Relaxed structures: P63/mmc Ho(0001) on Fm-3m YH2(111)

1 cell of Ho(0001) on 1 of YH2(111), with [1-210] along [10-1]; the film is strained by +2.1% and +2.1% in the plane and −1.5% along its normal. The learned potential PET-MAD placed the film on the substrate, for up to three pairs of terminations. DFT then relaxed up to 6 Å on each side of the interface, with the rest of the substrate held and the rest of the film rigid, and the same atoms of each slab alone.

The interface (8 H, 5 Ho and 4 Y atoms), relaxed in r2SCAN+rVV10:
17
Lattice="3.671 0 0 -1.8355 3.1792 0 0 0 38.4" pbc="T T F"
H -0.007 2.123 7.162
Y 1.827 3.175 8.091
H 1.821 1.056 8.771
H 1.827 3.178 10.285
Y 1.827 1.057 11.058
H -0.008 2.118 11.802
H 1.83 1.056 13.306
Y -0.007 2.117 14.041
H 1.829 3.176 14.815
H 0 2.113 16.283
Y 1.837 3.172 17.074
H 1.835 1.054 17.759
Ho 1.828 1.058 19.98
Ho 3.667 0.002 22.811
Ho 1.84 1.059 25.545
Ho -1.828 3.177 28.375
Ho 1.851 1.053 31.088

The slab of Fm-3m YH2(111) alone (8 H and 4 Y atoms), relaxed in r2SCAN+rVV10:
12
Lattice="3.671 0 0 -1.8355 3.1792 0 0 0 24" pbc="T T F"
H -0.007 2.123 6.63
Y 1.827 3.175 7.559
H 1.821 1.056 8.24
H 1.827 3.178 9.754
Y 1.827 1.057 10.526
H -0.008 2.118 11.27
H 1.818 1.063 12.747
Y -0.014 2.122 13.518
H 3.656 0.003 14.257
H -0.019 2.125 15.799
Y 3.651 0.007 16.414
H 1.818 1.065 17.361

The strained slab of P63/mmc Ho(0001) alone (5 Ho atoms), relaxed in r2SCAN+rVV10:
5
Lattice="3.671 0 0 -1.8355 3.1792 0 0 0 25.6" pbc="T T F"
Ho 1.808 1.087 7.397
Ho 3.652 0.024 10.062
Ho 1.835 1.076 12.808
Ho 0.003 0.016 15.638
Ho 1.846 1.07 18.352
